Relaxed structures: amorphous Si94Ca6 oxynitride with 52% N

A learned potential made each cell by melting and quenching, and DFT then relaxed it at 0 K.

A cell of the glass, with its volume free (Ca2N32O30Si38), relaxed in r2SCAN+rVV10:
102
Lattice="10.7648 0 0 0 10.7648 0 0 0 10.7648" pbc="T T T"
N 6.145 3.374 0.018
N 2.34 4.89 0.449
N 7.832 5.022 0.493
O 3.273 10.163 0.531
Si 9.335 5.688 0.827
N 5.47 0.942 0.947
N 7.383 9.397 0.964
O 0.5 0.598 1.063
N 9.411 7.417 1.448
Si 6.637 4.224 1.466
Si 2.372 7.709 1.562
Si 4.132 0.206 1.671
Si 6.609 10.712 1.72
O 4.009 7.66 1.827
Si 1.973 4.748 2.107
Si 8.017 8.22 2.062
N 5.44 5.173 2.219
N 1.605 9.058 2.204
Si 1.399 10.757 2.215
N 1.466 6.436 2.348
O 7.838 0.673 2.435
N 2.84 0.997 2.433
O 6.639 7.433 2.441
N 9.657 5.285 2.52
O 7.336 3.272 2.577
O 0.793 3.738 2.643
Si 5.174 6.823 2.581
Si 10.539 6.776 2.695
O 5.275 10.159 2.691
N 3.179 3.951 3.115
Si 7.896 1.986 3.429
Si 10.132 3.947 3.467
Si 2.872 2.295 3.587
N 9.6 2.314 3.628
O 8.194 8.86 3.614
Si 4.559 4.797 3.656
N 0.514 10.625 3.711
Si 1.066 8.987 3.851
N 4.385 6.489 4.113
N 10.588 7.807 4.094
Si 0.053 1.341 4.456
O 2.402 8.574 4.648
N 6.848 1.548 4.661
N 1.526 2.169 4.691
O 5.497 4.001 4.677
Si 9.11 8.204 4.829
Ca 6.174 10.105 4.84
N 3.989 1.912 4.853
O 9.851 4.592 4.992
Si 5.573 2.453 5.209
Si 3.425 7.428 5.247
O 8.458 6.842 5.432
O 10.245 1.046 5.909
O 4.504 8.62 5.898
Si 2.66 2.21 5.985
Si 8.802 5.337 6.001
O 9.107 9.341 5.975
O 7.392 4.554 6.214
N 2.548 6.568 6.37
O 2.608 3.695 6.625
Si 9.931 10.526 6.836
N 5.556 2.624 6.972
O 4.661 5.171 7.059
N 2.99 1.019 7.181
Si 6.047 4.318 7.17
Si 3.009 5.172 7.18
N 0.618 9.849 7.382
N 5.604 10.547 7.437
O 9.554 5.534 7.465
Si 4.671 9.016 7.489
N 8.643 0.511 7.714
Si 4.647 1.324 7.713
Ca 1.131 7.525 7.937
O 5.423 7.668 8.03
Si 1.998 10.597 8.009
Si 7.148 10.695 8.278
N 3.221 9.337 8.426
O 0.431 3.664 8.475
N 6.591 5.11 8.603
Si 9.839 4.486 8.721
N 2.314 5.352 8.782
N 8.53 3.391 8.944
O 7.469 9.262 8.938
Si 8.652 1.688 8.997
Si 5.842 6.521 9.118
O 4.501 1.638 9.302
O 1.618 0.45 9.461
N 7.088 1.14 9.498
Si 7.31 4.207 9.838
O 9.905 1.315 9.903
Si 1.238 4.285 9.895
O 4.615 6.135 10.078
Si 3.525 9.051 10.126
N 10.375 5.238 10.223
Si 3.02 6.036 10.176
O 6.924 7.179 10.157
O 5.158 9.055 10.218
Si 5.765 1.821 10.317
Si 6.755 8.763 10.293
Si 0.657 1.327 10.402
O 1.275 2.784 10.613
N 2.51 7.694 10.564

A cell of the glass, with its volume free (Ca2N32O30Si38), relaxed in r2SCAN+rVV10:
102
Lattice="10.6796 0 0 0 10.6796 0 0 0 10.6796" pbc="T T T"
Si 10.127 2.854 0.152
O 2.574 2.995 0.158
Si 7.85 7.441 0.245
Si 5.354 4.905 0.349
O 9.072 6.453 0.501
N 8.374 2.696 0.551
O 6.427 6.619 0.677
N 4.103 5.977 0.83
N 1.181 6.213 0.782
O 4.022 0.381 0.962
Si 7.857 10.261 1.218
O 7.903 8.646 1.305
N 5.915 3.872 1.439
O 4.663 8.601 1.497
O 0.273 2.957 1.576
Si 1.876 3.157 1.628
Si 5.126 7.099 1.723
O 6.383 10.656 1.722
Si 7.484 3.497 1.866
Si 4.869 10.107 2.037
O 8.91 0.212 2.258
Si 1.242 5.876 2.528
Ca 4.866 2.124 2.622
O 8.109 4.811 2.595
N 2.284 4.494 2.692
O 2.514 2.121 2.768
O 0.007 9.216 2.939
O 7.111 2.294 2.983
O 1.784 7.245 3.247
O 10.59 5.35 3.259
O 5.509 7.087 3.291
Si 9.685 10.329 3.576
N 4.588 10.598 3.561
Si 9.086 5.156 3.898
Si 1.126 8.57 3.944
Si 2.453 3.31 3.962
O 8.854 6.915 4.037
N 9.136 3.198 4.234
O 2.121 9.797 4.227
O 10.463 0.848 4.343
Si 7.566 2.612 4.522
O 3.913 3.156 4.689
Si 5.497 7.765 4.814
N 8.744 9.587 4.809
Si 3.628 10.043 4.766
Si 10.373 2.346 4.917
O 6.338 3.633 5.021
N 1.248 3.054 5.066
O 6.33 9.13 5.143
Si 9.282 7.969 5.199
N 3.946 8.326 5.316
N 0.277 8.317 5.394
O 8.596 5.048 5.51
N 7.385 1.247 5.578
Si 7.429 10.17 5.696
N 6.107 6.525 5.778
Si 4.961 3.487 5.912
O 3.61 0.498 6.005
Si 7.655 6.012 6.359
O 10.278 2.461 6.659
Si 0.967 3.412 6.736
N 8.609 7.381 6.705
N 4.206 4.772 6.855
N 1.273 5.07 6.912
Si 3.468 8.053 6.928
Si 0.71 9.015 6.945
O 1.395 10.558 7.12
Si 6.861 1.454 7.223
Si 5.376 5.994 7.23
N 5.528 2.562 7.258
N 1.839 7.758 7.354
Si 2.984 0.2 7.517
N 7.188 10.423 7.509
N 6.883 5.203 7.7
Si 2.77 4.573 7.818
N 3.704 9.443 7.84
N 2.135 2.961 7.949
N 10.083 9.213 7.945
Si 1.162 6.359 8.022
N 4.606 7.225 8.043
Ca 9.858 0.74 8.194
Si 6.413 3.691 8.323
Si 9.232 7.83 8.25
N 7.629 2.403 8.535
N 10.402 6.666 8.905
N 3.22 0.948 9.107
N 2.411 5.646 9.098
Si 4.269 8.54 9.134
Si 7.084 9.679 9.114
N 7.846 8.105 9.329
Si 1.965 2.14 9.496
O 5.427 4.332 9.518
N 5.446 9.67 9.731
N 0.336 1.808 9.832
Si 4.585 0.516 10.107
Si 7.434 1.75 10.13
N 7.967 0.099 10.213
O 5.775 1.651 10.221
O 10.234 4.352 10.194
O 3.109 8.018 10.179
Si 10.431 5.926 10.459
Si 2.696 6.464 10.583

A cell of the glass, with its volume free (Ca2N32O30Si38), relaxed in r2SCAN+rVV10:
102
Lattice="10.6239 0 0 0 10.6239 0 0 0 10.6239" pbc="T T T"
Si 7.134 3.86 0.118
N 1.698 4.611 0.131
N 7.318 2.013 0.166
O 5.465 4.081 0.316
Si 2.133 6.243 0.471
N 0.803 7.334 0.663
Si 5.678 9.299 0.999
Si 0.177 0.433 1.196
N 3.307 2.82 1.212
Si 8.772 8.828 1.228
O 7.284 9.313 1.243
O 9.883 1.8 1.29
N 5.312 7.578 1.307
N 5.087 0.09 1.612
Si 8.314 2.172 1.575
Si 4.688 3.852 1.759
N 7.865 3.861 1.754
O 9.815 9.915 1.833
Si 1.378 4.391 1.897
O 1.527 0.79 2.039
Si 10.481 6.741 1.986
O 10.516 5.128 2.127
N 2.439 5.742 2.123
O 9.045 7.461 2.125
Si 5.904 1.129 2.596
Si 2.534 1.943 2.597
N 5.514 2.771 2.74
N 7.607 1.231 2.789
N 5.445 5.177 2.794
Si 5.176 6.871 2.862
Si 6.77 3.986 3.093
N 1.684 3.306 3.233
O 0.647 7.221 3.501
Si 2.298 6.475 3.621
N 3.654 7.4 3.628
O 3.393 1.312 3.837
N 5.964 7.807 4.169
O 5.812 0.674 4.257
O 7.893 9.787 4.271
Si 7.672 0.767 4.439
O 10.444 9.53 4.399
N 7.596 3.857 4.597
Si 10.302 7.969 4.763
Si 7.404 8.386 4.846
N 9.184 1.52 4.923
Si 1.589 3.844 4.922
Si 4.421 8.127 4.935
Si 4.286 0.554 4.974
N 2.203 5.486 4.996
N 8.752 7.292 4.991
O 3.851 9.626 4.963
O 10.585 3.892 5.17
Si 10.212 0.206 5.387
Si 9.11 3.216 5.393
O 1.106 0.781 5.455
O 0.549 7.707 6.092
N 2.523 2.981 6.164
Si 6.917 4.216 6.185
O 7.185 0.687 6.284
N 5.555 3.211 6.492
Si 2.825 6.066 6.522
N 4.041 7.445 6.493
N 4.476 0.83 6.622
N 6.685 5.893 6.597
Si 8.08 6.95 6.636
N 7.272 8.529 6.617
Si 1.613 1.619 6.747
O 9.513 10.158 6.718
N 8.429 3.767 6.908
Si 5.915 1.614 6.959
N 4.021 5.127 7.201
O 0.271 2.277 7.341
Si 3.909 3.449 7.263
Si 7.963 9.987 7.291
Si 5.199 6.32 7.358
Si 0.28 6.997 7.548
O 1.58 6.022 7.583
N 9.313 6.355 7.661
O 1.912 0.396 7.824
Ca 3.946 9.637 7.974
Si 8.845 4.731 8.341
O 6.385 1.809 8.502
O 0.646 8.13 8.658
Si 10.551 2.626 8.885
N 3.574 3.014 8.864
O 10.295 4.213 8.914
O 5.471 6.792 8.896
N 7.662 10.243 8.864
O 9.219 1.787 9.096
Si 7.734 1.205 9.32
Si 1.812 0.522 9.495
N 7.673 4.721 9.48
O 3.299 0.115 9.848
N 1.226 2.102 9.883
O 5.172 9.011 10.03
Si 2.518 3.238 10.138
O 3.29 6.928 10.207
Si 0.225 8.557 10.154
Ca 4.901 1.572 10.296
Si 4.858 7.4 10.271
O 9.249 8.43 10.363
N 0.665 10.206 10.367

A cell of the glass, with its volume free (Ca2N32O30Si38), relaxed in r2SCAN+rVV10:
102
Lattice="10.5877 0 0 0 10.5877 0 0 0 10.5877" pbc="T T T"
Si 0.795 1.287 0.046
Si 2.68 5.601 0.284
O 10.533 10.483 0.251
O 4.041 6.48 0.597
O 7.966 6.615 0.615
O 1.593 6.871 0.597
Si 5.179 10.002 0.634
N 8.347 1.487 0.683
O 3.788 2.587 0.676
O 8.331 9.238 0.725
O 3.529 9.783 0.842
Si 5.372 2.383 0.897
Si 9.141 10.558 1.13
O 5.649 8.523 1.178
O 5.532 0.803 1.381
N 2.15 4.557 1.437
N 1.193 1.888 1.579
Si 2.616 3.008 1.752
Si 4.795 7.242 1.798
O 1.335 8.902 1.936
N 6.384 3.297 2.016
Si 0.957 7.271 2.067
Si 7.838 2.286 2.178
Si 8.339 6.488 2.171
Si 2.87 9.385 2.289
N 10.004 6.668 2.428
O 5.532 5.988 2.494
N 9.646 0.223 2.779
Si 0.045 1.686 2.878
N 9.354 2.897 2.907
O 7.524 7.728 2.881
N 3.691 7.996 2.895
Si 6.269 4.697 3.112
N 7.93 5.143 3.185
O 7.303 1.205 3.33
N 3.244 2.781 3.294
O 2.958 10.552 3.362
N 1.376 6.982 3.801
Si 8.46 0.384 4.105
Si 2.732 1.422 4.058
Si 8.946 4.066 4.094
Si 10.312 6.533 4.14
N 1.011 1.607 4.344
Si 2.953 7.377 4.318
Ca 1.932 4.381 4.35
Si 7.57 8.018 4.452
O 3.592 5.91 4.652
N 5.788 4.61 4.791
N 10.228 4.942 4.826
N 8.064 9.571 4.917
N 9.171 7.429 4.99
O 6.052 7.723 5.037
N 8.105 3.35 5.41
N 9.251 1.07 5.494
Si 0.309 0.699 5.633
O 3.312 1.294 5.584
N 0.59 9.576 5.595
N 3.273 8.35 5.721
Si 9.508 8.941 5.732
O 5.842 2.116 5.817
Si 4.552 5.217 5.785
Si 6.563 3.584 5.882
Si 4.955 7.96 6.255
Si 4.359 2.177 6.454
Si 8.692 2.24 6.637
N 3.929 3.857 6.617
Si 10.484 4.867 6.614
Si 1.925 9.021 6.636
N 1.535 4.941 6.723
N 4.823 6.394 7.004
O 0.546 1.014 7.213
N 9.947 3.317 7.182
O 5.662 9.073 7.197
O 9.279 8.728 7.307
O 9.771 6.103 7.412
O 6.602 4.018 7.466
O 1.177 7.965 7.685
O 2.568 10.13 7.683
Si 2.637 4.269 7.762
N 4.517 1.364 7.951
Si 0.484 2.421 8.06
Si 10.144 7.552 8.069
N 7.798 1.61 8.173
N 2.161 2.653 8.204
Si 2.874 1.046 8.395
Si 4.593 6.192 8.748
Si 6.051 1.237 8.799
Si 5.892 8.793 8.786
Si 6.651 4.026 9.112
N 3.122 5.319 9.133
O 4.634 7.797 9.147
O 7.274 8.068 9.152
O 5.856 5.391 9.439
N 10.369 2.181 9.581
N 5.757 10.276 9.624
Si 8.634 2.278 9.702
O 8.19 3.88 9.673
N 9.972 7.776 9.687
O 2.113 0.69 9.826
N 5.993 2.585 9.88
Ca 1.484 8.866 9.95
Si 8.438 7.917 10.298
